Relaxed structures: amorphous SiO2/HfO2 with an oxide layer of 75% Pa and 25% Ta

Each slab has the added oxide between SiO2 below and HfO2 above. Learned potentials melted, quenched and relaxed it. DFT then relaxed only its middle, for up to 12 steps.

A slab (Hf24O116Pa6Si24Ta2), relaxed in r2SCAN:
172
Lattice="10.5 0 0 0 10.5 0 0 0 30" pbc="T T F"
O 1.223 1.496 5.52
O 0.797 4.043 5.513
O 8.543 4.627 5.489
O 10.306 6.548 5.511
O 5.775 4.204 5.75
O 3.434 2.932 5.804
O 0.224 9.252 5.849
Si 10.056 5 5.993
Si 1.808 2.898 6.129
Si 1.114 0.074 6.301
Si 7.151 4.893 6.313
O 6.842 6.506 6.345
O 2.092 7.518 6.341
Si 0.482 7.724 6.393
O 2.669 10.062 6.354
Si 4.738 3.371 6.707
O 4.549 8.046 6.651
Si 3.081 8.616 6.989
Si 5.918 7.465 7.282
O 5.706 2.26 7.477
O 10.038 4.964 7.624
O 0.391 0.531 7.669
O 1.788 3.089 7.766
O 7.397 4.171 7.76
O 6.677 8.809 7.764
O 8.363 1.619 7.854
O 4.088 4.281 7.903
O 0.072 7.45 7.968
Si 7.131 2.637 8.244
Si 9.507 0.617 8.477
Si 2.647 4.184 8.639
O 1.87 5.605 8.628
Si 0.286 5.98 8.649
O 5.611 6.534 8.574
O 2.691 8.867 8.554
O 8.942 9.605 8.582
Si 7.537 9.067 9.109
O 7.227 2.655 9.842
O 7.883 7.736 9.881
O 9.888 1.047 10.014
Si 5.893 5.793 10.035
O 10.04 6.049 10.088
Si 2.791 9.278 10.083
O 6.748 10.117 10.063
O 2.673 3.656 10.159
O 4.12 10.17 10.18
O 5.315 4.289 10.367
O 7.443 5.49 10.542
O 1.524 10.155 10.495
Si 8.639 6.598 10.698
Si 5.467 0.071 10.95
Si 6.201 3.056 11.024
O 2.815 7.919 10.956
Si 0.078 0.019 11.067
O 5.18 6.78 11.103
O 5.394 1.658 11.22
O 9.628 9.23 11.355
Si 2.523 4.026 11.72
Si 3.75 6.95 11.848
O 3.034 5.526 12.032
O 0.972 3.874 12.152
O 8.732 6.915 12.293
O 5.458 9.715 12.332
O 6.862 3.47 12.454
O 0.189 0.528 12.616
O 3.369 2.942 12.606
O 7.718 0.488 12.903
O 3.972 7.723 13.252
O 2.987 10.16 13.302
Si 4.354 9.297 13.434
Pa 8.938 9.267 13.392
O 9.207 3.797 13.582
Si 0.359 3.864 13.667
Pa 7.71 5.433 13.691
O 5.984 6.025 14
Si 3.963 2.743 14.087
O 5.378 1.936 14.204
Pa 7.621 2.023 14.26
O 0.291 8.609 14.329
O 0.794 2.509 14.418
O 0.748 5.252 14.365
Pa 1.374 0.438 14.497
O 3.994 4.178 14.819
O 7.658 8.305 14.786
O 9.244 0.432 14.923
O 4.999 9.435 14.924
O 3.142 1.726 15.081
O 7.047 4.001 15.293
O 9.033 6.487 15.501
Hf 0.712 6.88 15.52
O 2.783 6.831 15.837
O 7.027 1.06 16.032
O 2.902 9.793 16.172
Pa 4.806 0.803 16.409
Hf 4.102 8.135 16.403
O 0.656 0.312 16.459
Pa 5.149 4.749 16.452
O 5.91 7.039 16.468
Ta 7.767 7.551 16.613
O 9.24 2.691 16.802
Hf 9.18 0.717 17.026
O 4.894 2.734 17.121
O 0.827 8.134 17.1
O 0.562 5.582 17.319
O 8.317 9.211 17.408
O 5.589 9.686 17.604
O 8.303 6.069 17.819
Hf 9.555 4.32 17.872
O 3.446 5.257 17.975
Hf 1.706 9.763 17.961
O 3.258 8.17 18.213
O 3.379 0.634 18.269
O 5.914 4.939 18.305
Hf 1.959 6.609 18.467
O 7.63 0.95 18.574
O 0.109 0.489 18.715
O 6.737 7.758 18.925
Ta 6.927 9.656 19.109
O 0.168 3.531 19.212
O 8.055 3.951 19.44
O 1.028 8.269 19.541
Hf 7.225 5.921 19.644
Hf 4.004 4.593 19.803
O 2.736 3 19.883
Hf 3.847 1.407 20.049
Hf 0.492 1.86 20.128
Hf 7.345 2.245 20.128
O 5.364 2.839 20.107
O 8.495 9.29 20.172
O 2.394 5.795 20.317
O 5.823 0.206 20.381
O 9.114 6.343 20.515
Hf 9.996 8.113 20.632
O 2.068 0.562 20.674
O 9.117 1.387 20.723
O 5.537 5.667 20.689
O 0.34 1.927 22.276
O 3.847 1.923 22.271
O 7.352 1.923 22.271
O 0.35 7.179 22.285
O 3.856 7.178 22.276
O 7.351 7.176 22.28
O 3.85 4.65 22.462
O 7.35 4.649 22.471
O 0.347 4.653 22.474
O 0.345 9.898 22.477
O 3.846 9.898 22.47
O 7.35 9.895 22.472
Hf 2.096 0.515 22.759
Hf 5.599 0.512 22.753
Hf 9.096 0.515 22.76
Hf 2.101 5.769 22.76
Hf 5.6 5.767 22.759
Hf 9.098 5.768 22.766
Hf 0.346 3.18 23.86
Hf 3.848 3.18 23.852
Hf 7.347 3.176 23.857
Hf 0.347 8.431 23.87
Hf 3.849 8.429 23.863
Hf 7.348 8.428 23.866
O 2.096 1.888 24.227
O 5.599 1.884 24.222
O 9.094 1.885 24.233
O 2.106 7.137 24.235
O 5.599 7.134 24.236
O 9.097 7.136 24.242
O 2.101 4.328 24.282
O 5.595 4.326 24.283
O 9.096 4.327 24.29
O 2.097 9.58 24.29
O 5.598 9.578 24.286
O 9.096 9.579 24.294

A slab (Hf24O116Pa6Si24Ta2), relaxed in r2SCAN:
172
Lattice="10.5 0 0 0 10.5 0 0 0 30" pbc="T T F"
O 4.267 8.167 5.348
O 5.078 5.465 5.401
O 4.216 2.88 5.476
O 3.462 0.288 5.59
O 9.48 2.924 5.788
O 6.843 3.628 5.84
O 1.594 2.156 5.87
Si 5.203 6.975 6.027
O 1.657 8.867 5.987
Si 3.172 1.799 6.147
Si 5.261 3.991 6.101
O 6.788 7.422 6.129
Si 3.259 9.254 6.098
O 10.28 0.239 6.223
O 8.656 5.58 6.31
Si 0.085 1.847 6.419
Si 8.335 3.964 6.415
O 9.494 8.159 6.359
Si 0.212 9.227 6.71
Si 8.275 7.118 6.791
O 4.516 6.729 7.466
O 4.916 3.97 7.713
O 3.715 9.208 7.668
O 3.427 1.845 7.758
O 0.013 2.103 8.02
O 8.313 3.641 7.995
O 0.502 9.185 8.328
O 8.092 7.309 8.411
Si 3.869 7.798 8.466
Si 4.4 2.756 8.686
Si 9.313 2.744 8.889
O 2.362 7.375 8.894
O 5.733 1.923 9.081
O 7.004 9.757 9.226
O 8.337 1.479 9.289
Si 1.192 8.312 9.497
Si 7.667 8.306 9.65
Si 6.897 0.88 9.659
O 4.522 8.235 9.85
O 3.636 3.224 10.028
O 0.269 7.089 10.007
O 9.834 3.356 10.265
O 6.718 7.279 10.484
O 1.564 9.426 10.653
O 8.858 8.516 10.75
Si 5.255 7.495 11.053
Si 9.75 7.224 11.235
O 6.672 0.836 11.255
O 2.83 1.175 11.515
Si 2.966 2.806 11.455
O 8.889 5.895 11.539
O 4.518 6.115 11.455
O 0.218 1.146 11.584
Si 10.494 2.783 11.645
O 1.487 3.424 11.643
Si 1.534 0.179 11.702
O 5.266 8.431 12.338
O 0.176 7.468 12.541
O 3.85 3.499 12.65
Si 6.836 0.745 12.841
O 9.575 3.252 12.89
Ta 4.264 5.303 13.129
O 2.386 5.954 13.145
O 1.59 10.067 13.208
O 6.141 5.052 13.343
Pa 8.335 5.126 13.433
O 7.987 10.206 13.382
O 5.414 0.246 13.486
O 7.182 2.174 13.508
Si 1.018 6.625 13.663
Si 5.133 9.19 13.732
O 8.319 7.058 14.155
O 0.042 5.523 14.355
O 3.678 8.953 14.356
Si 2.098 9.243 14.497
O 1.3 7.851 14.716
O 4.381 6.398 14.766
O 6.133 8.495 14.82
Pa 8.454 1.893 15.23
Pa 8.513 8.983 15.164
O 9.85 0.329 15.349
O 8.282 4.181 15.391
O 0.881 2.842 15.548
O 7.23 0.162 15.888
O 1.974 10.007 15.905
Ta 5.182 7.333 16.182
O 6.502 2.433 16.303
Pa 0.054 4.546 16.521
O 6.603 6.311 16.607
O 4.491 4.631 16.777
Pa 1.37 1.238 16.905
O 1.942 5.472 16.886
O 3.721 1.536 17.104
O 9.335 2.478 17.136
Hf 6.409 4.228 17.107
O 8.814 8.924 17.103
O 5.037 9.197 17.11
Hf 5.721 0.714 17.228
O 9.376 5.955 17.193
Si 3.337 5.346 17.675
O 4.037 6.886 17.733
O 1.555 2.674 18.257
O 5.486 3.192 18.617
O 7.237 0.575 18.706
O 2.114 0.262 18.845
O 7.661 4.248 18.789
O 9.983 0.61 18.904
O 10.241 4.234 18.911
O 2.063 7.737 18.918
O 3.062 4.454 19.022
Pa 3.534 9.059 19.001
O 4.723 0.529 19.121
Hf 3.653 2.383 19.109
O 7.528 7.551 19.069
O 10.026 7.662 19.135
Hf 9.091 2.454 19.226
Hf 8.867 9.292 19.216
Hf 8.99 5.948 19.275
O 5.283 5.715 20.184
Hf 1.279 4.231 20.449
O 5.152 8.962 20.392
Hf 0.941 0.597 20.523
Hf 6.244 0.584 20.524
Hf 6.255 3.986 20.458
Hf 6.322 7.312 20.58
Hf 0.972 7.563 20.591
O 10.436 2.421 20.694
O 2.448 2.348 20.832
O 5.081 2.342 20.842
O 7.687 2.285 20.785
O 10.396 5.796 20.765
O 10.369 9.417 20.768
O 7.67 9.498 20.915
O 7.732 5.732 20.99
O 2.345 5.891 21.041
O 2.471 9.335 20.957
O 1.315 0.589 22.613
O 6.564 0.586 22.614
O 1.314 4.087 22.615
O 6.562 4.088 22.615
O 1.314 7.588 22.612
O 6.565 7.584 22.613
O 3.842 0.588 22.814
O 9.094 0.585 22.813
O 3.842 4.091 22.813
O 9.092 4.082 22.814
O 3.843 7.588 22.811
O 9.093 7.585 22.811
Hf 2.732 2.339 23.098
Hf 7.981 2.334 23.099
Hf 2.731 5.84 23.098
Hf 7.982 5.835 23.098
Hf 2.732 9.337 23.098
Hf 7.982 9.336 23.098
Hf 0.07 0.584 24.201
Hf 5.317 0.586 24.2
Hf 0.068 4.083 24.201
Hf 5.317 4.088 24.201
Hf 0.067 7.584 24.199
Hf 5.319 7.586 24.2
O 1.365 2.335 24.571
O 4.172 2.34 24.626
O 6.612 2.336 24.57
O 9.424 2.333 24.626
O 1.366 5.838 24.572
O 4.175 5.84 24.625
O 6.616 5.839 24.572
O 9.425 5.834 24.623
O 1.365 9.336 24.571
O 4.174 9.336 24.625
O 6.614 9.339 24.57
O 9.424 9.334 24.625

A slab (Hf24O116Pa6Si24Ta2), relaxed in r2SCAN:
172
Lattice="10.5 0 0 0 10.5 0 0 0 30" pbc="T T F"
O 6.141 0.869 5.293
O 4.824 8.987 5.414
O 6.362 3.542 5.52
O 5.346 5.989 5.471
O 8.602 1.873 5.58
O 3.577 0.885 5.913
Si 7.016 2.098 5.92
Si 4.957 0.007 6.021
O 10.083 3.88 6.043
O 0.947 1.643 6.054
O 1.465 5.712 6.147
O 9.335 6.486 6.104
Si 5.143 7.518 6.081
Si 9.977 2.309 6.389
Si 5.979 4.816 6.449
Si 10.425 5.354 6.599
O 6.708 7.78 6.561
Si 2.174 0.802 6.734
O 1.809 9.721 6.706
O 3.753 7.246 6.944
Si 7.979 6.825 6.979
O 7.331 5.355 7.168
Si 2.366 6.455 7.298
O 6.782 2.084 7.532
O 5.356 10.391 7.619
O 5.014 4.557 7.73
O 1.222 7.476 7.843
O 9.706 1.882 7.935
Si 1.21 9.049 8.053
O 10.347 5.186 8.214
O 2.41 1.189 8.33
O 8.545 7.534 8.299
O 10.334 9.829 8.328
Si 6.513 0.741 8.39
O 2.702 5.34 8.425
O 7.905 10.429 8.408
Si 9.359 0.531 8.769
Si 4.13 4.897 9.046
O 2.061 9.461 9.431
O 4.673 6.252 9.75
Si 2.275 0.54 9.785
O 6.086 1.321 9.848
Si 10.312 4.86 9.823
Si 8.509 7.307 9.909
O 9.732 3.375 10.039
O 4.128 3.653 10.057
O 9.179 0.872 10.323
O 9.187 5.897 10.326
O 6.98 7.358 10.399
O 1.099 1.413 10.473
Si 10.17 2.034 10.807
O 9.306 8.385 10.839
O 3.408 0.827 10.911
O 1.105 4.824 10.875
O 6.489 4.814 10.894
Si 5.847 6.314 10.855
Pa 5.702 2.855 11.294
O 5.189 6.94 12.21
O 2.511 3.019 12.295
Si 1.85 4.532 12.319
Si 9.867 8.159 12.348
Si 3.059 1.488 12.392
O 10.013 2.281 12.372
O 7.295 1.94 12.461
O 2.926 5.715 12.601
O 0.061 6.707 12.59
O 0.447 9.321 12.623
O 2.945 8.379 12.843
O 4.573 1.58 12.982
O 5.31 4.145 13.038
Si 3.802 7.013 13.068
Si 8.621 2.481 13.174
O 2.219 0.47 13.299
O 8.444 4.069 13.463
O 8.753 8.01 13.54
Si 1.834 9.398 13.465
O 0.927 4.479 13.696
Pa 9.602 5.68 14.208
O 8.943 1.626 14.516
O 4.322 6.956 14.624
O 7.125 9.817 14.558
O 7.529 6.299 14.839
Pa 5.665 0.855 14.927
Pa 5.61 4.808 14.912
O 1.546 9.022 15.022
O 4.346 9.797 15.086
O 6.287 2.76 15.212
Ta 7.667 8.21 15.295
O 3.626 4.308 15.473
O 1.381 2.431 15.722
O 0.524 6.257 15.679
Ta 10.058 2.205 15.918
Hf 1.749 4.461 15.933
O 9.737 4.024 16.015
O 9.201 8.374 16.284
Hf 4.187 8.306 16.419
O 6.194 7.922 16.567
O 2.725 6.91 16.836
O 6.232 5.014 16.871
Pa 0.885 8.193 16.893
O 5.98 0.586 16.973
O 9.656 0.945 17.166
O 2.932 9.613 17.49
O 1.758 4.463 17.879
O 0.397 9.498 18.522
Pa 6.284 6.134 18.649
O 4.396 7.463 18.64
O 4.367 2.04 18.73
O 1.02 7.082 18.761
O 8.017 7.177 18.771
Hf 6.291 0.96 18.883
O 8.044 2.103 18.867
Hf 2.724 5.887 18.911
Hf 2.901 0.562 18.999
O 1.088 1.6 18.986
O 4.518 4.884 18.983
Hf 9.625 0.595 19.194
O 7.724 10.047 19.282
O 4.881 10.166 19.593
O 9.893 4.269 20.019
O 6.737 4.66 20.138
Hf 0.998 3.165 20.315
Hf 4.406 3.282 20.317
Hf 0.842 8.385 20.342
Hf 8.199 3.356 20.405
O 2.565 4.423 20.416
Hf 8.171 8.368 20.381
Hf 4.29 8.484 20.405
O 2.519 9.636 20.369
O 6.2 7.513 20.717
O 9.783 9.68 20.69
O 2.871 1.899 20.828
O 6.16 2.054 20.77
O 2.726 7.111 20.767
O 9.756 1.854 20.866
O 9.745 7.167 20.892
O 0.991 3.087 22.483
O 4.484 3.089 22.481
O 7.992 3.086 22.479
O 0.989 8.336 22.477
O 4.484 8.339 22.477
O 7.992 8.337 22.475
O 0.993 0.56 22.672
O 4.492 0.564 22.671
O 7.993 0.562 22.673
O 0.995 5.809 22.673
O 4.492 5.812 22.672
O 7.994 5.811 22.667
Hf 2.742 1.681 22.965
Hf 6.244 1.679 22.963
Hf 9.744 1.678 22.965
Hf 2.742 6.93 22.964
Hf 6.244 6.928 22.959
Hf 9.745 6.928 22.96
Hf 0.993 4.343 24.066
Hf 4.492 4.346 24.064
Hf 7.994 4.345 24.06
Hf 0.992 9.592 24.062
Hf 4.492 9.595 24.062
Hf 7.993 9.591 24.06
O 2.741 3.053 24.437
O 6.242 3.054 24.431
O 9.743 3.051 24.435
O 2.74 8.303 24.433
O 6.243 8.302 24.427
O 9.742 8.3 24.43
O 2.744 0.245 24.491
O 6.242 0.243 24.49
O 9.743 0.241 24.492
O 2.745 5.496 24.494
O 6.246 5.494 24.487
O 9.742 5.494 24.489

A slab (Hf24O116Pa6Si24Ta2), relaxed in r2SCAN:
172
Lattice="10.5 0 0 0 10.5 0 0 0 29" pbc="T T F"
O 1.266 4.502 5.237
O 0.423 7.21 5.346
O 9.204 5.132 5.415
O 2.024 1.841 5.563
O 6.231 4.824 5.602
O 1.295 9.807 5.631
O 7.524 7.031 5.671
Si 0.225 5.643 5.802
O 9.134 9.117 5.786
O 6.347 9.361 5.752
O 3.734 3.728 5.947
Si 7.704 5.474 6.009
Si 2.143 3.384 6.066
Si 0.193 8.676 6.071
Si 7.675 8.526 6.233
O 3.873 10.435 6.155
Si 2.305 0.413 6.296
Si 4.957 4.532 6.631
Si 5.14 9.681 6.828
O 4.251 5.845 7.269
O 0.579 5.734 7.396
O 1.551 3.405 7.608
O 7.866 5.01 7.558
O 4.654 8.32 7.567
O 0.396 8.59 7.662
O 5.615 3.677 7.848
O 2.048 0.667 7.88
O 7.579 8.41 7.858
O 5.914 10.472 8.029
O 7.849 2.363 8.297
Si 7.139 3.821 8.377
Si 4.088 7.032 8.357
Si 1.022 4.642 8.52
O 2.556 7.418 8.707
O 10.36 1.295 8.887
Si 7.001 9.549 8.852
Si 1.189 8.236 9.011
Si 1.281 0.654 9.262
Si 8.803 1.453 9.253
O 10.155 4.18 9.316
O 8.208 10.492 9.307
O 2.12 4.951 9.691
O 4.787 7.021 9.827
O 1.292 9.63 9.786
O 7.504 4.3 9.901
O 0.203 7.434 10.034
O 6.454 8.902 10.204
O 2.191 1.285 10.439
Si 9.002 3.899 10.43
O 3.883 9.55 10.357
O 8.851 2.246 10.685
Si 5.006 8.422 10.678
Si 3.236 0.279 11.239
Si 2.587 4.933 11.276
Si 10.025 7.985 11.429
O 3.842 3.921 11.496
O 4.446 1.294 11.589
O 9.555 9.511 11.574
O 8.756 6.985 11.655
O 9.395 4.497 11.841
O 2.92 6.434 11.826
O 1.43 4.373 12.263
O 4.965 8.32 12.304
Si 4.225 2.651 12.45
O 7.077 0.228 12.465
O 2.531 10.094 12.549
O 0.642 7.76 12.607
O 6.948 5.157 12.76
Si 8.008 6.379 12.934
Pa 8.806 0.537 12.967
O 0.204 1.896 12.98
O 5.624 2.953 13.194
Pa 2.528 7.796 13.425
O 3.034 2.268 13.499
Pa 10.427 3.895 13.592
O 7.231 7.673 13.568
O 8.298 2.926 13.677
Si 6.903 3.787 13.678
Si 5.715 8.167 13.776
O 9.034 5.815 14.092
O 4.734 6.951 14.322
O 0.001 10.161 14.321
Pa 1.775 0.852 14.499
O 1.736 6.16 14.573
O 5.509 9.389 14.778
O 2.771 9.319 15.025
O 8.15 0.101 15.198
O 6.679 4.25 15.223
O 0.68 2.635 15.358
O 3.577 4.467 15.691
O 9.915 8.026 15.787
O 3.373 1.269 16.136
O 0.042 4.947 16.148
Pa 5.272 5.622 16.061
Hf 9.065 6.338 16.105
Ta 9.432 9.825 16.224
Ta 2.01 5.394 16.333
O 7.052 6.862 16.262
Hf 4.386 9.994 16.366
O 0.406 0.402 16.686
O 3.377 6.817 16.672
Pa 0.044 2.475 17.541
O 2.008 3.759 17.57
O 5.352 0.912 17.845
O 5.334 3.527 17.816
O 8.57 3.584 17.751
O 5.454 8.781 17.797
O 8.587 9.005 17.849
O 3.048 9.671 17.806
O 8.665 1.044 17.87
Hf 3.613 2.215 18.11
O 1.521 6.14 18.075
O 8.73 6.284 18.103
O 5.439 6.149 18.172
Hf 7.01 2.34 18.3
Hf 7.042 7.516 18.41
O 1.731 1.53 18.467
Hf 2.873 7.699 18.581
O 1.16 8.548 19.077
O 0.029 3.553 19.416
Hf 5.207 9.988 19.54
Hf 8.627 10.236 19.525
O 3.517 3.641 19.648
Hf 1.71 4.806 19.597
Hf 5.243 4.767 19.615
Hf 8.835 4.896 19.556
Hf 1.867 10.283 19.576
O 7.009 3.649 19.799
O 3.718 0.982 19.922
O 7.039 0.994 19.935
O 7.011 8.929 19.874
O 10.438 0.547 20.008
O 3.423 6.162 19.977
O 0.011 5.948 20.15
O 7.075 6.186 20.053
O 3.647 8.862 20.076
O 1.784 4.985 21.693
O 5.287 4.977 21.696
O 8.784 4.98 21.693
O 1.779 10.231 21.693
O 5.285 10.227 21.698
O 8.775 10.23 21.696
O 1.784 2.255 21.895
O 5.284 2.252 21.901
O 8.782 2.256 21.897
O 1.782 7.507 21.879
O 5.281 7.501 21.887
O 8.779 7.505 21.883
Hf 0.031 1.141 22.182
Hf 3.532 1.141 22.189
Hf 7.033 1.138 22.19
Hf 0.03 6.39 22.171
Hf 3.53 6.388 22.177
Hf 7.031 6.386 22.177
Hf 1.784 3.727 23.279
Hf 5.286 3.723 23.283
Hf 8.786 3.726 23.281
Hf 1.78 8.971 23.272
Hf 5.282 8.969 23.277
Hf 8.78 8.97 23.275
O 0.033 5.016 23.644
O 3.531 5.014 23.649
O 0.027 10.26 23.647
O 0.035 2.575 23.71
O 3.533 2.575 23.715
O 7.035 2.573 23.718
O 7.036 5.013 23.651
O 0.032 7.82 23.699
O 3.528 7.819 23.703
O 7.031 7.817 23.703
O 3.527 10.259 23.651
O 7.029 10.257 23.657

A slab (Hf24O116Pa6Si24Ta2), relaxed in r2SCAN:
172
Lattice="10.5 0 0 0 10.5 0 0 0 30" pbc="T T F"
O 4.432 2.27 5.273
O 1.666 3.479 5.39
O 6.175 0.134 5.558
O 9.395 3.806 5.617
O 7.003 2.709 5.691
O 8.606 9.774 5.942
Si 5.783 1.675 6
Si 3.135 2.977 6.006
O 7.207 5.324 6.233
O 6.801 7.912 6.215
Si 0.353 3.848 6.341
Si 7.929 3.869 6.344
O 0.163 8.031 6.265
Si 7.053 9.508 6.385
O 0.58 0.2 6.499
O 3.737 4.37 6.571
O 2.503 6.864 6.718
Si 10.016 9.482 6.682
O 2.725 1.775 7.012
O 0.433 5.36 6.958
Si 6.63 6.561 7.12
Si 0.928 6.899 7.171
Si 3.577 5.791 7.317
O 5.041 6.431 7.409
Si 1.262 1.297 7.501
O 0.365 2.667 7.488
O 5.627 1.62 7.635
O 8.175 3.65 7.93
O 6.676 9.743 7.958
O 9.646 9.429 8.25
O 7.392 6.573 8.565
Si 6.426 0.661 8.692
O 2.892 5.455 8.748
O 0.65 7.372 8.726
O 1.536 0.612 8.93
O 7.923 1.244 8.955
Si 7.961 2.847 9.31
Si 10.255 8.541 9.455
O 5.445 0.502 9.938
O 6.545 3.36 9.962
Si 7.881 6.778 10.1
Si 2.096 10.125 10.107
O 3.024 8.753 10.151
O 4.003 3.949 10.26
Si 2.723 4.935 10.252
O 9.037 7.891 10.252
O 9.075 3.049 10.453
O 0.623 9.467 10.501
O 1.544 3.929 10.735
O 8.441 5.473 10.868
O 6.584 7.292 10.892
Si 5.369 3.674 11.03
O 3.027 0.607 11.062
O 2.548 6.285 11.159
Si 4.653 0.811 11.294
Si 2.999 7.811 11.539
Si 8.838 4.116 11.674
O 5.061 2.29 11.868
O 5.535 5.043 11.867
Si 5.785 6.622 12.116
Si 1.122 3.446 12.246
O 4.451 7.53 12.22
O 0.95 1.837 12.448
O 5.258 10.272 12.374
O 10.211 4.216 12.52
O 2.114 8.655 12.62
O 7.695 3.649 12.716
O 2.208 3.999 13.345
O 6.641 6.692 13.49
Pa 1.227 10.494 13.549
O 9.73 9.678 13.675
O 3.252 0.432 14.005
Ta 5.02 10.314 14.251
O 7.025 9.442 14.359
O 5.221 3.967 14.553
Si 8.603 9.302 14.748
Pa 7.054 3.21 14.764
O 8.542 1.865 14.945
O 4.327 6.367 14.96
Pa 3.149 4.78 15.088
O 4.675 8.798 15.197
O 0.732 1.068 15.268
O 5.644 1.261 15.298
O 8.71 7.741 15.324
Pa 6.248 7.325 15.447
O 1.069 6.115 15.503
O 8.658 3.996 16.232
O 0.969 8.847 16.202
O 8.88 10.13 16.161
O 3.546 3.08 16.467
Pa 9.977 2.164 16.621
O 0.995 3.498 16.721
O 6.758 5.829 16.734
O 3.451 0.365 16.765
Pa 10.468 7.065 16.755
Ta 4.756 1.69 17.141
O 6.35 2.919 17.059
O 3.14 5.48 17.196
O 6.764 8.949 17.238
Si 8.245 9.596 17.569
Hf 1.981 9.822 17.64
O 3.575 8.512 17.894
Hf 7.516 4.345 18.003
O 0.923 1.107 18.143
O 9.077 8.295 18.137
Hf 2.493 3.771 18.193
O 8.495 0.421 18.475
O 5.585 0.534 18.471
O 0.95 5.514 18.479
O 1.192 7.943 18.635
O 9.194 3.383 18.715
O 3.842 2.284 18.813
Hf 2.954 6.746 18.8
Hf 5.355 8.904 18.834
O 8.644 5.871 18.973
O 5.03 6.893 19.137
O 6.321 4.141 19.622
O 3.443 4.892 19.686
O 1.2 3.336 19.779
Hf 10.252 4.763 19.789
O 1.858 10.01 19.791
O 7.156 9.101 19.95
Hf 1.208 1.381 20.205
Hf 8.385 7.5 20.198
O 4.415 9.679 20.311
Hf 4.758 1.055 20.362
Hf 8.29 0.257 20.515
Hf 5.21 5.4 20.5
Hf 1.082 8.42 20.684
O 9.647 9.144 20.723
O 2.7 7.206 20.833
O 10.183 6.658 20.924
O 6.643 1.362 21.006
O 9.9 1.447 20.992
O 2.984 1.631 21.106
O 6.73 6.679 21.059
O 1.28 0.154 22.664
O 4.782 0.158 22.664
O 8.288 0.154 22.665
O 1.279 5.404 22.665
O 4.778 5.407 22.663
O 8.288 5.406 22.665
O 1.28 2.683 22.86
O 4.777 2.685 22.857
O 8.277 2.683 22.862
O 1.276 7.932 22.864
O 4.776 7.934 22.861
O 8.274 7.932 22.863
Hf 3.028 1.571 23.148
Hf 6.526 1.573 23.149
Hf 10.029 1.569 23.148
Hf 3.026 6.822 23.15
Hf 6.525 6.821 23.151
Hf 10.026 6.82 23.151
Hf 1.28 4.156 24.249
Hf 4.777 4.157 24.248
Hf 8.281 4.156 24.249
Hf 1.278 9.407 24.25
Hf 4.777 9.407 24.249
Hf 8.278 9.406 24.25
O 3.027 0.202 24.62
O 6.529 0.201 24.619
O 10.029 0.2 24.622
O 3.027 5.452 24.622
O 6.528 5.45 24.62
O 10.03 5.451 24.624
O 3.03 3.01 24.674
O 6.525 3.011 24.673
O 10.029 3.01 24.672
O 3.028 8.262 24.675
O 6.523 8.26 24.677
O 10.025 8.26 24.674
